Relaxed surfaces of NiGeO4 (Pnma)

Miller indices refer to the conventional cell with roughly a = 17.8 Å, b = 2.8 Å, c = 4.4 Å. A slab's termination, or an adsorbate's site, needn't be the most stable one. Unless it was free, the lattice is the bulk crystal's, which may come from another functional.

A (001) slab (12 Ge, 12 Ni and 48 O atoms), relaxed in r2SCAN+rVV10:
72
Lattice="2.84 0 0 0 17.8496 0 0 0 26.8653" pbc="T T F"
O 2.13 3.946 6.795
O 2.13 8.67 7.046
O 0.71 15.161 7.201
O 0.71 10.897 7.387
Ge 0.71 3.437 7.793
Ni 0.71 7.775 7.856
Ni 2.13 10.127 8.222
Ge 2.13 14.638 8.182
O 2.13 2.371 8.523
O 2.13 6.78 8.453
O 0.71 9.165 9.02
O 0.71 13.578 8.969
O 0.71 4.712 9.115
O 0.71 0.235 9.183
O 2.13 15.899 9.518
O 2.13 11.391 9.561
Ni 2.13 1.194 9.94
Ge 2.13 5.612 9.969
Ge 0.71 12.3 10.333
Ni 0.71 16.701 10.385
O 0.71 2.055 10.747
O 0.71 6.504 10.75
O 2.13 13.153 11.211
O 2.13 17.634 11.17
O 2.13 4.248 11.284
O 2.13 8.725 11.369
O 0.71 10.944 11.717
O 0.71 15.38 11.703
Ge 0.71 3.362 12.132
Ni 0.71 7.778 12.141
Ge 2.13 14.519 12.538
Ni 2.13 10.131 12.56
O 2.13 2.503 12.961
O 2.13 6.946 12.972
O 0.71 9.176 13.335
O 0.71 13.665 13.404
O 0.71 0.251 13.531
O 0.71 4.74 13.461
O 2.13 11.427 13.905
O 2.13 15.871 13.893
Ni 2.13 1.207 14.305
Ge 2.13 5.594 14.328
Ge 0.71 12.287 14.733
Ni 0.71 16.703 14.724
O 0.71 2.019 15.148
O 0.71 6.455 15.162
O 2.13 17.65 15.496
O 2.13 13.173 15.581
O 2.13 4.229 15.654
O 2.13 8.71 15.696
O 0.71 10.98 16.118
O 0.71 15.428 16.115
Ge 0.71 3.375 16.532
Ni 0.71 7.776 16.48
Ni 2.13 10.118 16.925
Ge 2.13 14.537 16.896
O 2.13 2.466 17.304
O 2.13 6.974 17.347
O 0.71 9.16 17.683
O 0.71 0.24 17.845
O 0.71 13.637 17.75
O 0.71 4.653 17.896
O 2.13 11.296 18.342
O 2.13 15.705 18.413
Ni 2.13 1.202 18.643
Ge 2.13 5.714 18.683
Ni 0.71 16.7 19.009
Ge 0.71 12.361 19.072
O 0.71 1.972 19.478
O 0.71 6.236 19.664
O 2.13 17.594 19.82
O 2.13 12.871 20.07

A (001) slab (12 Ge, 12 Ni and 48 O atoms), relaxed in r2SCAN+rVV10:
72
Lattice="2.84 0 0 0 17.8496 0 0 0 31.209" pbc="T T F"
O 2.13 3.92 6.707
Ge 0.71 3.412 7.707
O 2.13 2.434 8.531
O 0.71 4.844 8.956
O 0.71 0.252 9.157
O 2.13 15.911 9.482
Ni 2.13 1.184 9.937
Ge 2.13 5.481 10.044
Ni 0.71 16.683 10.316
O 0.71 6.549 10.546
O 0.71 2.076 10.735
O 2.13 17.633 11.143
O 2.13 4.206 11.288
O 2.13 8.716 11.325
O 0.71 15.279 11.602
O 0.71 10.897 11.721
Ni 0.71 7.76 12.077
Ge 0.71 3.259 12.16
Ni 2.13 10.102 12.54
Ge 2.13 14.67 12.626
O 2.13 6.802 12.802
O 2.13 2.447 12.974
O 0.71 13.601 13.232
O 0.71 9.097 13.313
O 0.71 4.66 13.461
O 0.71 0.232 13.599
O 2.13 11.417 13.872
O 2.13 15.878 13.947
Ge 2.13 5.59 14.266
Ni 2.13 1.191 14.358
Ge 0.71 12.275 14.678
Ni 0.71 16.71 14.812
O 0.71 6.475 15.069
O 0.71 2.041 15.16
O 2.13 13.202 15.503
O 2.13 8.74 15.635
O 2.13 17.665 15.574
O 2.13 4.277 15.706
O 0.71 10.965 16.049
O 0.71 15.4 16.14
Ni 0.71 7.785 16.397
Ge 0.71 3.351 16.531
Ni 2.13 10.115 16.851
Ge 2.13 14.515 16.943
O 2.13 2.492 17.337
O 2.13 6.953 17.262
O 0.71 9.157 17.61
O 0.71 13.585 17.748
O 0.71 0.173 17.896
O 0.71 4.676 17.977
O 2.13 11.371 18.235
O 2.13 15.727 18.407
Ge 2.13 5.745 18.583
Ni 2.13 1.177 18.669
Ge 0.71 12.184 19.049
Ni 0.71 16.685 19.132
O 0.71 1.973 19.488
O 0.71 6.354 19.607
O 2.13 13.13 19.921
O 2.13 17.64 19.884
O 2.13 8.709 20.066
O 0.71 11.001 20.474
O 0.71 15.473 20.663
Ni 0.71 7.758 20.893
Ge 2.13 14.406 21.165
Ni 2.13 10.109 21.272
O 2.13 6.986 21.727
O 0.71 9.177 22.052
O 0.71 13.768 22.253
O 2.13 11.359 22.678
Ge 0.71 12.337 23.502
O 2.13 12.845 24.502

A (301) slab (12 Ge, 12 Ni and 48 O atoms), relaxed in r2SCAN+rVV10:
72
Lattice="2.84 0 0 0 22.1002 0 0 0 24.5113" pbc="T T F"
O 2.13 9.061 7.111
O 0.71 17.303 7.061
O 0.71 4.622 7.808
O 0.71 6.969 7.764
O 0.71 1.398 7.944
Ni 2.13 5.844 7.889
O 2.13 15.312 8.048
Ge 0.71 8.871 8.199
Ni 2.13 17.135 8.186
O 0.71 10.858 8.48
O 2.13 18.998 8.454
O 2.13 21.32 8.645
O 0.71 13.168 8.723
Ge 0.71 20.142 8.839
Ge 2.13 11.972 8.914
Ge 2.13 1.217 9.021
Ni 0.71 15.002 9.228
O 0.71 16.823 9.409
O 2.13 3.088 9.463
O 2.13 8.675 9.488
Ni 0.71 4.232 9.61
O 2.13 5.463 9.666
O 0.71 0.904 10.331
O 2.13 14.69 10.379
O 0.71 20.032 10.638
O 2.13 11.73 10.693
O 0.71 7.269 11.325
Ni 2.13 8.489 11.347
O 0.71 4.066 11.45
O 0.71 9.67 11.504
O 2.13 17.997 11.552
Ni 2.13 19.829 11.8
Ge 0.71 11.506 11.92
Ge 0.71 0.754 12.195
O 0.71 13.392 12.167
O 2.13 21.637 12.191
O 2.13 1.975 12.344
Ge 2.13 14.613 12.317
O 0.71 15.831 12.321
Ge 2.13 3.862 12.591
Ni 0.71 17.638 12.712
O 2.13 5.697 13.007
O 0.71 19.471 12.959
O 2.13 11.301 13.062
Ni 0.71 6.879 13.164
O 2.13 8.099 13.186
O 0.71 3.637 13.819
O 2.13 17.435 13.873
O 0.71 0.678 14.132
O 2.13 14.463 14.18
O 0.71 9.904 14.845
Ni 2.13 11.135 14.901
O 0.71 6.692 15.023
O 0.71 12.28 15.048
O 2.13 20.644 15.102
Ni 2.13 0.365 15.283
Ge 0.71 14.15 15.49
Ge 0.71 3.396 15.598
Ge 2.13 17.325 15.672
O 2.13 2.2 15.789
O 0.71 16.147 15.866
O 2.13 4.51 16.031
O 0.71 18.469 16.058
Ge 2.13 6.496 16.312
Ni 0.71 20.332 16.325
O 0.71 0.055 16.463
Ni 0.71 9.524 16.622
O 2.13 13.97 16.567
O 2.13 8.398 16.747
O 2.13 10.745 16.704
O 0.71 6.307 17.4
O 2.13 20.165 17.451

A (101) slab (12 Ge, 12 Ni and 48 O atoms), relaxed in r2SCAN+rVV10:
72
Lattice="2.84 0 0 0 18.3705 0 0 0 30.5818" pbc="T T F"
O 2.13 5.092 6.765
Ge 0.71 4.816 7.852
O 0.71 6.499 8.745
O 2.13 4.044 8.871
Ge 2.13 7.369 9.655
O 0.71 8.521 9.91
O 0.71 12.983 9.933
O 0.71 2.07 10.028
O 2.13 10.79 10.134
Ni 2.13 3.173 10.542
O 2.13 0.028 10.918
Ni 2.13 12.44 10.929
O 0.71 4.24 11.09
Ni 0.71 10.064 11.108
O 2.13 6.429 11.165
Ni 0.71 0.997 11.526
O 2.13 14.117 11.818
O 0.71 11.686 11.955
O 2.13 2.133 12.061
O 2.13 9.324 12.054
Ge 0.71 5.703 12.223
Ge 0.71 14.959 12.667
O 2.13 16.132 13.012
O 0.71 0.031 13.141
O 2.13 5.102 13.203
O 0.71 7.371 13.168
Ge 2.13 8.455 13.749
Ge 2.13 17.766 14.127
O 0.71 14.064 14.217
O 0.71 3.067 14.282
O 0.71 9.498 14.336
O 2.13 11.832 14.379
Ni 2.13 4.169 14.818
O 0.71 17.042 15.138
O 2.13 0.986 15.161
Ni 2.13 13.456 15.247
Ni 0.71 11.077 15.335
O 0.71 5.177 15.421
O 2.13 7.491 15.443
Ni 0.71 1.993 15.764
O 0.71 12.701 16.203
O 2.13 15.035 16.246
O 2.13 3.096 16.3
O 2.13 10.469 16.365
Ge 0.71 6.767 16.455
Ge 0.71 16.078 16.833
O 0.71 1.061 17.379
O 2.13 6.131 17.441
O 2.13 17.162 17.413
O 0.71 8.401 17.569
Ge 2.13 9.574 17.915
Ge 2.13 0.459 18.359
O 0.71 4.029 18.521
O 0.71 15.209 18.528
O 2.13 12.846 18.627
O 0.71 10.416 18.763
Ni 2.13 5.166 19.055
O 0.71 18.104 19.417
O 2.13 1.923 19.492
Ni 2.13 14.469 19.474
O 0.71 6.135 19.664
Ni 0.71 12.093 19.653
Ni 0.71 2.99 20.04
O 0.71 13.743 20.448
O 2.13 4.093 20.553
O 2.13 11.55 20.649
O 2.13 16.012 20.672
Ge 0.71 17.164 20.927
O 0.71 2.119 21.711
O 2.13 18.034 21.837
Ge 2.13 1.346 22.73
O 0.71 1.07 23.817

A (100) slab (4 Ge, 4 Ni and 16 O atoms), relaxed in r2SCAN+rVV10:
24
Lattice="2.84 0 0 0 4.3437 0 0 0 31.2432" pbc="T T F"
O 2.13 1.423 6.849
Ge 0.71 1.969 7.823
O 2.13 3.084 8.504
O 0.71 0.843 9.26
Ni 2.13 4.223 9.955
O 0.71 3.357 10.814
O 2.13 0.936 11.484
Ni 0.71 0.071 12.337
O 2.13 3.467 13.049
O 0.71 1.315 13.714
Ge 2.13 2.23 14.497
O 0.71 3.12 15.312
O 2.13 0.948 15.931
Ge 0.71 0.058 16.746
O 2.13 3.487 17.529
O 0.71 1.295 18.194
Ni 2.13 2.243 18.907
O 0.71 3.108 19.759
O 2.13 1.185 20.429
Ni 0.71 2.052 21.289
O 2.13 3.015 21.983
O 0.71 0.912 22.739
Ge 2.13 4.141 23.42
O 0.71 3.595 24.395

A (100) slab (8 Ge, 8 Ni and 32 O atoms), relaxed in r2SCAN+rVV10 with the first 26 atoms held:
48
Lattice="2.84 0 0 0 4.3437 0 0 0 49.0927" pbc="T T F"
O 0.71 3.185 15.328
O 2.13 1.013 15.915
Ge 0.71 0.133 16.742
O 2.13 3.589 17.552
O 0.71 1.402 18.159
Ni 2.13 2.315 18.903
O 0.71 3.145 19.799
O 2.13 1.199 20.369
Ni 0.71 2.028 21.265
O 2.13 2.942 22.009
O 0.71 0.755 22.616
Ge 2.13 4.21 23.426
O 0.71 3.331 24.253
O 2.13 1.159 24.84
Ge 0.71 2.038 25.667
O 2.13 2.926 26.477
O 0.71 0.77 27.083
Ni 2.13 4.2 27.828
O 0.71 3.371 28.724
O 2.13 0.973 29.293
Ni 0.71 0.143 30.19
O 2.13 3.574 30.934
O 0.71 1.417 31.541
Ge 2.13 2.305 32.35
O 0.71 3.185 33.178
O 2.13 1.013 33.764
O 2.13 1.493 6.851
Ge 0.71 2.038 7.826
O 2.13 3.152 8.509
O 0.71 0.911 9.262
Ni 2.13 4.293 9.959
O 0.71 3.429 10.821
O 2.13 1.01 11.485
Ni 0.71 0.149 12.34
O 2.13 3.551 13.061
O 0.71 1.399 13.709
Ge 2.13 2.305 14.5
Ge 0.71 0.133 34.592
O 2.13 3.571 35.384
O 0.71 1.379 36.032
Ni 2.13 2.321 36.753
O 0.71 3.182 37.608
O 2.13 1.257 38.272
Ni 0.71 2.121 39.134
O 2.13 3.083 39.83
O 0.71 0.98 40.584
Ge 2.13 4.21 41.266
O 0.71 3.665 42.241

A (001) slab (20 Ge, 20 Ni and 80 O atoms), relaxed in r2SCAN+rVV10 with the first 48 atoms held:
120
Lattice="2.84 0 0 0 17.8496 0 0 0 35.5527" pbc="T T F"
O 0.71 0.285 13.546
O 0.71 4.756 13.506
O 2.13 15.924 13.748
O 2.13 11.457 13.764
Ni 2.13 1.181 14.375
Ge 2.13 5.583 14.385
Ge 0.71 12.266 14.652
Ni 0.71 16.669 14.662
O 0.71 1.925 15.289
O 0.71 6.393 15.273
O 2.13 13.094 15.532
O 2.13 17.565 15.491
O 2.13 4.169 15.677
O 2.13 8.64 15.718
O 0.71 10.85 15.92
O 0.71 15.317 15.936
Ni 0.71 7.744 16.547
Ge 0.71 3.342 16.557
Ni 2.13 10.106 16.834
Ge 2.13 14.508 16.824
O 2.13 2.532 17.445
O 2.13 6.999 17.461
O 0.71 9.209 17.663
O 0.71 13.68 17.703
O 0.71 4.756 17.849
O 0.71 0.285 17.889
O 2.13 11.457 18.108
O 2.13 15.924 18.092
Ni 2.13 1.181 18.719
Ge 2.13 5.583 18.729
Ge 0.71 12.266 18.996
Ni 0.71 16.669 19.006
O 0.71 1.925 19.632
O 0.71 6.393 19.617
O 2.13 17.565 19.835
O 2.13 13.094 19.875
O 2.13 4.169 20.021
O 2.13 8.64 20.061
O 0.71 10.85 20.264
O 0.71 15.317 20.28
Ge 0.71 3.342 20.901
Ni 0.71 7.744 20.891
Ni 2.13 10.106 21.178
Ge 2.13 14.508 21.168
O 2.13 2.532 21.789
O 2.13 6.999 21.804
O 0.71 9.209 22.007
O 0.71 13.68 22.047
O 2.13 3.94 6.849
O 2.13 8.597 7.065
O 0.71 15.145 7.157
O 0.71 10.833 7.334
Ge 0.71 3.432 7.847
Ni 0.71 7.731 7.905
Ge 2.13 14.636 8.146
Ni 2.13 10.09 8.194
O 2.13 6.76 8.538
O 2.13 2.384 8.595
O 0.71 13.589 8.948
O 0.71 9.156 9.025
O 0.71 0.263 9.203
O 0.71 4.695 9.177
O 2.13 15.932 9.447
O 2.13 11.402 9.48
Ni 2.13 1.189 9.995
Ge 2.13 5.582 10.038
Ge 0.71 12.282 10.284
Ni 0.71 16.69 10.355
O 0.71 2.016 10.843
O 0.71 6.448 10.842
O 2.13 13.106 11.184
O 2.13 17.593 11.176
O 2.13 4.211 11.344
O 2.13 8.651 11.376
O 0.71 10.859 11.598
O 0.71 15.326 11.611
Ge 0.71 3.342 12.203
Ni 0.71 7.75 12.195
Ni 2.13 10.109 12.5
Ge 2.13 14.498 12.48
O 2.13 2.521 13.072
O 2.13 6.972 13.082
O 0.71 9.196 13.324
O 0.71 13.678 13.366
O 0.71 0.271 22.228
O 0.71 4.753 22.187
O 2.13 11.446 22.481
O 2.13 15.897 22.471
Ni 2.13 1.184 23.052
Ge 2.13 5.573 23.073
Ge 0.71 12.267 23.35
Ni 0.71 16.675 23.358
O 0.71 6.401 23.942
O 0.71 1.934 23.954
O 2.13 13.136 24.208
O 2.13 17.576 24.177
O 2.13 4.181 24.369
O 2.13 8.668 24.377
O 0.71 10.94 24.71
O 0.71 15.373 24.711
Ni 0.71 7.765 25.198
Ge 0.71 3.357 25.269
Ge 2.13 14.507 25.515
Ni 2.13 10.114 25.558
O 2.13 2.477 26.073
O 2.13 7.008 26.106
O 0.71 9.187 26.35
O 0.71 13.62 26.376
O 0.71 0.231 26.528
O 0.71 4.664 26.605
O 2.13 11.309 26.958
O 2.13 15.685 27.015
Ni 2.13 1.165 27.358
Ge 2.13 5.711 27.407
Ni 0.71 16.655 27.648
Ge 0.71 12.357 27.705
O 0.71 1.909 28.219
O 0.71 6.22 28.396
O 2.13 17.522 28.487
O 2.13 12.865 28.704

A (301) slab (20 Ge, 20 Ni and 80 O atoms), relaxed in r2SCAN+rVV10 with the first 48 atoms held:
120
Lattice="2.84 0 0 0 22.1002 0 0 0 31.5278" pbc="T T F"
O 2.13 1.879 12.37
Ge 2.13 14.676 12.364
Ge 2.13 3.783 12.58
O 0.71 15.853 12.604
O 2.13 5.674 12.769
Ni 0.71 17.695 12.836
O 0.71 19.537 12.874
Ni 0.71 6.815 13.068
O 2.13 11.454 13.126
O 2.13 8.027 13.209
O 0.71 3.633 13.778
O 0.71 0.296 14.007
O 2.13 17.633 14.013
O 2.13 14.296 14.242
O 0.71 9.901 14.81
O 0.71 6.474 14.893
Ni 2.13 11.114 14.952
O 2.13 20.492 15.146
Ni 2.13 0.233 15.184
O 0.71 12.254 15.251
O 2.13 2.076 15.416
Ge 0.71 14.146 15.44
O 0.71 16.05 15.65
Ge 0.71 3.253 15.655
O 2.13 4.44 15.878
Ge 2.13 17.237 15.872
Ge 2.13 6.344 16.088
O 0.71 18.414 16.112
O 2.13 8.236 16.277
Ni 0.71 20.257 16.344
O 0.71 -0.002 16.382
Ni 0.71 9.376 16.576
O 2.13 14.016 16.635
O 2.13 10.589 16.717
O 0.71 6.194 17.286
O 0.71 2.857 17.515
O 2.13 20.194 17.521
O 2.13 16.857 17.75
O 0.71 12.462 18.319
O 0.71 9.036 18.402
Ni 2.13 13.675 18.46
O 2.13 0.953 18.654
Ni 2.13 2.794 18.692
O 0.71 14.815 18.759
O 2.13 4.637 18.924
Ge 0.71 16.707 18.948
Ge 0.71 5.814 19.164
O 0.71 18.611 19.158
O 0.71 17.293 6.984
O 2.13 9.194 7.177
O 0.71 4.784 7.814
O 0.71 1.433 7.863
O 0.71 7.119 7.908
Ni 2.13 5.988 7.975
O 2.13 15.388 8.11
Ni 2.13 17.217 8.119
O 2.13 19.086 8.246
Ge 0.71 9.016 8.261
O 0.71 11.019 8.493
O 2.13 21.376 8.634
Ge 0.71 20.192 8.747
Ge 2.13 1.271 8.948
O 0.71 13.307 8.89
Ge 2.13 12.104 8.981
O 2.13 3.15 9.319
Ni 0.71 15.162 9.305
O 0.71 16.99 9.364
Ni 0.71 4.269 9.593
O 2.13 8.879 9.565
O 2.13 5.496 9.728
O 0.71 0.988 10.253
O 2.13 14.963 10.486
O 0.71 19.847 10.513
O 2.13 11.766 10.746
O 0.71 7.35 11.29
O 0.71 3.927 11.397
Ni 2.13 8.566 11.401
O 2.13 17.928 11.639
O 0.71 9.723 11.683
Ni 2.13 19.774 11.697
O 2.13 21.597 11.938
Ge 0.71 11.574 11.974
Ge 0.71 0.702 12.096
O 0.71 13.471 12.16
O 2.13 7.019 19.368
Ge 2.13 19.788 19.432
Ge 2.13 8.916 19.554
O 0.71 20.993 19.589
Ni 0.71 0.716 19.831
O 2.13 10.767 19.844
O 0.71 2.562 19.889
Ni 0.71 11.923 20.127
O 2.13 16.563 20.131
O 2.13 13.14 20.237
O 0.71 8.724 20.781
O 2.13 0.643 21.015
O 0.71 5.526 21.042
O 2.13 19.501 21.275
O 0.71 14.993 21.8
Ni 2.13 16.221 21.935
O 0.71 11.611 21.962
O 2.13 3.499 22.164
Ni 2.13 5.328 22.223
O 0.71 17.339 22.208
Ge 0.71 8.386 22.546
O 2.13 7.182 22.637
Ge 0.71 19.219 22.58
Ge 2.13 0.298 22.781
O 0.71 21.214 22.894
O 2.13 9.471 23.035
O 0.71 1.404 23.282
Ge 2.13 11.474 23.267
Ni 0.71 3.273 23.409
O 0.71 5.102 23.418
O 2.13 13.371 23.62
Ni 0.71 14.502 23.553
O 2.13 15.706 23.714
O 2.13 19.057 23.665
O 0.71 11.296 24.351
O 2.13 3.197 24.544
